Relaxed crystal structures

Cs2SbCl6 (Fm-3m), relaxed in r2SCAN+rVV10:
{"group": "Fm-3m", "cell": {"a": 10.292}, "sites": [["Cs", "8c", 0.25, 0.25, 0.25], ["Sb", "4a", 0, 0, 0], ["Cl", "24e", 0.2452, 0, 0]]}

Sr3SbI3 (Pm-3m), relaxed in r2SCAN+rVV10:
{"group": "Pm-3m", "cell": {"a": 6.638}, "sites": [["Sb", "1a", 0, 0, 0], ["Sr", "3d", 0.5, 0, 0], ["I", "3c", 0, 0.5, 0.5]]}

Ba2SbI (Fd-3m), relaxed in r2SCAN+rVV10:
{"group": "Fd-3m", "origin": 2, "cell": {"a": 14.251}, "sites": [["Sb", "16c", 0, 0, 0], ["I", "16d", 0.5, 0.5, 0.5], ["Ba", "32e", 0.2396, 0.2396, 0.2396]]}

Sr2SbI (Fd-3m), relaxed in r2SCAN+rVV10:
{"group": "Fd-3m", "origin": 2, "cell": {"a": 13.604}, "sites": [["Sb", "16c", 0, 0, 0], ["I", "16d", 0.5, 0.5, 0.5], ["Sr", "32e", 0.2375, 0.2375, 0.2375]]}
